Relaxed structures: Mg7CuO8

In Mg7CuO8, every Mg atom was replaced by Mn or Zn. Each began in the structure of Mg7CuO8, and the atoms and the lattice relaxed within its symmetry.

Mg7CuO8 (P4/mmm), spin-polarized, relaxed in r2SCAN:
{"group": "P4/mmm", "cell": {"a": 4.211, "c": 8.382}, "sites": [["Cu", "1a", 0, 0, 0], ["Mg", "1b", 0, 0, 0.5], ["Mg", "1c", 0.5, 0.5, 0], ["Mg", "1d", 0.5, 0.5, 0.5], ["Mg", "4i", 0, 0.5, 0.248], ["O", "2e", 0, 0.5, 0.5], ["O", "2f", 0, 0.5, 0], ["O", "2g", 0, 0, 0.2508], ["O", "2h", 0.5, 0.5, 0.2492]]}

Mg7CuO8 (P4/mmm), spin-polarized, relaxed in PBEsol:
{"group": "P4/mmm", "cell": {"a": 4.207, "c": 8.429}, "sites": [["Cu", "1a", 0, 0, 0], ["Mg", "1b", 0, 0, 0.5], ["Mg", "1c", 0.5, 0.5, 0], ["Mg", "1d", 0.5, 0.5, 0.5], ["Mg", "4i", 0, 0.5, 0.2482], ["O", "2e", 0, 0.5, 0.5], ["O", "2f", 0, 0.5, 0], ["O", "2g", 0, 0, 0.2517], ["O", "2h", 0.5, 0.5, 0.2489]]}

Mg7CuO8 (P4/mmm), spin-polarized, relaxed in r2SCAN+rVV10:
{"group": "P4/mmm", "cell": {"a": 4.202, "c": 8.364}, "sites": [["Cu", "1a", 0, 0, 0], ["Mg", "1b", 0, 0, 0.5], ["Mg", "1c", 0.5, 0.5, 0], ["Mg", "1d", 0.5, 0.5, 0.5], ["Mg", "4i", 0, 0.5, 0.248], ["O", "2e", 0, 0.5, 0.5], ["O", "2f", 0, 0.5, 0], ["O", "2g", 0, 0, 0.2508], ["O", "2h", 0.5, 0.5, 0.2492]]}

Mg7CuO8 (P4/mmm), spin-polarized, relaxed in HSE06:
{"group": "P4/mmm", "cell": {"a": 4.239, "c": 8.283}, "sites": [["Cu", "1a", 0, 0, 0], ["Mg", "1b", 0, 0, 0.5], ["Mg", "1c", 0.5, 0.5, 0], ["Mg", "1d", 0.5, 0.5, 0.5], ["Mg", "4i", 0, 0.5, 0.2466], ["O", "2e", 0, 0.5, 0.5], ["O", "2f", 0, 0.5, 0], ["O", "2g", 0, 0, 0.246], ["O", "2h", 0.5, 0.5, 0.2501]]}

Mg7CuO8 (P4/mmm), spin-polarized, relaxed in HISS:
{"group": "P4/mmm", "cell": {"a": 4.223, "c": 8.256}, "sites": [["Cu", "1a", 0, 0, 0], ["Mg", "1b", 0, 0, 0.5], ["Mg", "1c", 0.5, 0.5, 0], ["Mg", "1d", 0.5, 0.5, 0.5], ["Mg", "4i", 0, 0.5, 0.2468], ["O", "2e", 0, 0.5, 0.5], ["O", "2f", 0, 0.5, 0], ["O", "2g", 0, 0, 0.2457], ["O", "2h", 0.5, 0.5, 0.2501]]}

Mn7CuO8 (P4/mmm), spin-polarized, not the ground state, relaxed in PBEsol:
{"group": "P4/mmm", "cell": {"a": 4.225, "c": 9.124}, "sites": [["Cu", "1a", 0, 0, 0], ["Mn", "1b", 0, 0, 0.5], ["Mn", "1c", 0.5, 0.5, 0], ["Mn", "1d", 0.5, 0.5, 0.5], ["Mn", "4i", 0, 0.5, 0.244], ["O", "2e", 0, 0.5, 0.5], ["O", "2f", 0, 0.5, 0], ["O", "2g", 0, 0, 0.2774], ["O", "2h", 0.5, 0.5, 0.2474]]}

Mn7CuO8 (P4/mmm), spin-polarized, not the ground state, relaxed in r2SCAN+rVV10:
{"group": "P4/mmm", "cell": {"a": 4.313, "c": 9.139}, "sites": [["Cu", "1a", 0, 0, 0], ["Mn", "1b", 0, 0, 0.5], ["Mn", "1c", 0.5, 0.5, 0], ["Mn", "1d", 0.5, 0.5, 0.5], ["Mn", "4i", 0, 0.5, 0.2427], ["O", "2e", 0, 0.5, 0.5], ["O", "2f", 0, 0.5, 0], ["O", "2g", 0, 0, 0.2673], ["O", "2h", 0.5, 0.5, 0.2483]]}

Mn7CuO8 (P4/mmm), spin-polarized, not the ground state, relaxed in HSE06:
{"group": "P4/mmm", "cell": {"a": 4.342, "c": 9.194}, "sites": [["Cu", "1a", 0, 0, 0], ["Mn", "1b", 0, 0, 0.5], ["Mn", "1c", 0.5, 0.5, 0], ["Mn", "1d", 0.5, 0.5, 0.5], ["Mn", "4i", 0, 0.5, 0.2455], ["O", "2e", 0, 0.5, 0.5], ["O", "2f", 0, 0.5, 0], ["O", "2g", 0, 0, 0.2596], ["O", "2h", 0.5, 0.5, 0.2483]]}

Mn7CuO8 (P4/mmm), spin-polarized, not the ground state, relaxed in HISS:
{"group": "P4/mmm", "cell": {"a": 4.372, "c": 9.04}, "sites": [["Cu", "1a", 0, 0, 0], ["Mn", "1b", 0, 0, 0.5], ["Mn", "1c", 0.5, 0.5, 0], ["Mn", "1d", 0.5, 0.5, 0.5], ["Mn", "4i", 0, 0.5, 0.2488], ["O", "2e", 0, 0.5, 0.5], ["O", "2f", 0, 0.5, 0], ["O", "2g", 0, 0, 0.2498], ["O", "2h", 0.5, 0.5, 0.2487]]}

Zn7CuO8 (P4/mmm), spin-polarized, relaxed in PBEsol:
{"group": "P4/mmm", "cell": {"a": 4.254, "c": 8.516}, "sites": [["Cu", "1a", 0, 0, 0], ["O", "2e", 0, 0.5, 0.5], ["O", "2f", 0, 0.5, 0], ["O", "2g", 0, 0, 0.2494], ["O", "2h", 0.5, 0.5, 0.25], ["Zn", "1b", 0, 0, 0.5], ["Zn", "1c", 0.5, 0.5, 0], ["Zn", "1d", 0.5, 0.5, 0.5], ["Zn", "4i", 0, 0.5, 0.2486]]}

Zn7CuO8 (P4/mmm), spin-polarized, relaxed in r2SCAN+rVV10:
{"group": "P4/mmm", "cell": {"a": 4.26, "c": 8.443}, "sites": [["Cu", "1a", 0, 0, 0], ["O", "2e", 0, 0.5, 0.5], ["O", "2f", 0, 0.5, 0], ["O", "2g", 0, 0, 0.2472], ["O", "2h", 0.5, 0.5, 0.2504], ["Zn", "1b", 0, 0, 0.5], ["Zn", "1c", 0.5, 0.5, 0], ["Zn", "1d", 0.5, 0.5, 0.5], ["Zn", "4i", 0, 0.5, 0.2482]]}

Zn7CuO8 (P4/mmm), spin-polarized, relaxed in HSE06:
{"group": "P4/mmm", "cell": {"a": 4.317, "c": 8.358}, "sites": [["Cu", "1a", 0, 0, 0], ["O", "2e", 0, 0.5, 0.5], ["O", "2f", 0, 0.5, 0], ["O", "2g", 0, 0, 0.2419], ["O", "2h", 0.5, 0.5, 0.2513], ["Zn", "1b", 0, 0, 0.5], ["Zn", "1c", 0.5, 0.5, 0], ["Zn", "1d", 0.5, 0.5, 0.5], ["Zn", "4i", 0, 0.5, 0.2469]]}

Zn7CuO8 (P4/mmm), spin-polarized, relaxed in HISS:
{"group": "P4/mmm", "cell": {"a": 4.295, "c": 8.306}, "sites": [["Cu", "1a", 0, 0, 0], ["O", "2e", 0, 0.5, 0.5], ["O", "2f", 0, 0.5, 0], ["O", "2g", 0, 0, 0.2421], ["O", "2h", 0.5, 0.5, 0.2512], ["Zn", "1b", 0, 0, 0.5], ["Zn", "1c", 0.5, 0.5, 0], ["Zn", "1d", 0.5, 0.5, 0.5], ["Zn", "4i", 0, 0.5, 0.2471]]}

Mn7CuO8 (P4/mmm), held on the lattice of Mg7CuO8, spin-polarized, relaxed in r2SCAN:
{"group": "P4/mmm", "cell": {"a": 4.211, "c": 8.382}, "sites": [["Cu", "1a", 0, 0, 0], ["Mn", "1b", 0, 0, 0.5], ["Mn", "1c", 0.5, 0.5, 0], ["Mn", "1d", 0.5, 0.5, 0.5], ["Mn", "4i", 0, 0.5, 0.2444], ["O", "2e", 0, 0.5, 0.5], ["O", "2f", 0, 0.5, 0], ["O", "2g", 0, 0, 0.2615], ["O", "2h", 0.5, 0.5, 0.25]]}

Mn7CuO8 (P4/mmm), held on the lattice of Mg7CuO8, spin-polarized, relaxed in PBEsol:
{"group": "P4/mmm", "cell": {"a": 4.207, "c": 8.429}, "sites": [["Cu", "1a", 0, 0, 0], ["Mn", "1b", 0, 0, 0.5], ["Mn", "1c", 0.5, 0.5, 0], ["Mn", "1d", 0.5, 0.5, 0.5], ["Mn", "4i", 0, 0.5, 0.2453], ["O", "2e", 0, 0.5, 0.5], ["O", "2f", 0, 0.5, 0], ["O", "2g", 0, 0, 0.2661], ["O", "2h", 0.5, 0.5, 0.2499]]}

Mn7CuO8 (P4/mmm), held on the lattice of Mg7CuO8, spin-polarized, relaxed in r2SCAN+rVV10:
{"group": "P4/mmm", "cell": {"a": 4.202, "c": 8.364}, "sites": [["Cu", "1a", 0, 0, 0], ["Mn", "1b", 0, 0, 0.5], ["Mn", "1c", 0.5, 0.5, 0], ["Mn", "1d", 0.5, 0.5, 0.5], ["Mn", "4i", 0, 0.5, 0.2445], ["O", "2e", 0, 0.5, 0.5], ["O", "2f", 0, 0.5, 0], ["O", "2g", 0, 0, 0.2609], ["O", "2h", 0.5, 0.5, 0.25]]}

Mn7CuO8 (P4/mmm), held on the lattice of Mg7CuO8, spin-polarized, relaxed in HSE06:
{"group": "P4/mmm", "cell": {"a": 4.238, "c": 8.284}, "sites": [["Cu", "1a", 0, 0, 0], ["Mn", "1b", 0, 0, 0.5], ["Mn", "1c", 0.5, 0.5, 0], ["Mn", "1d", 0.5, 0.5, 0.5], ["Mn", "4i", 0, 0.5, 0.2432], ["O", "2e", 0, 0.5, 0.5], ["O", "2f", 0, 0.5, 0], ["O", "2g", 0, 0, 0.2725], ["O", "2h", 0.5, 0.5, 0.2506]]}

Mn7CuO8 (P4/mmm), held on the lattice of Mg7CuO8, spin-polarized, relaxed in HISS:
{"group": "P4/mmm", "cell": {"a": 4.223, "c": 8.257}, "sites": [["Cu", "1a", 0, 0, 0], ["Mn", "1b", 0, 0, 0.5], ["Mn", "1c", 0.5, 0.5, 0], ["Mn", "1d", 0.5, 0.5, 0.5], ["Mn", "4i", 0, 0.5, 0.2424], ["O", "2e", 0, 0.5, 0.5], ["O", "2f", 0, 0.5, 0], ["O", "2g", 0, 0, 0.2777], ["O", "2h", 0.5, 0.5, 0.2513]]}
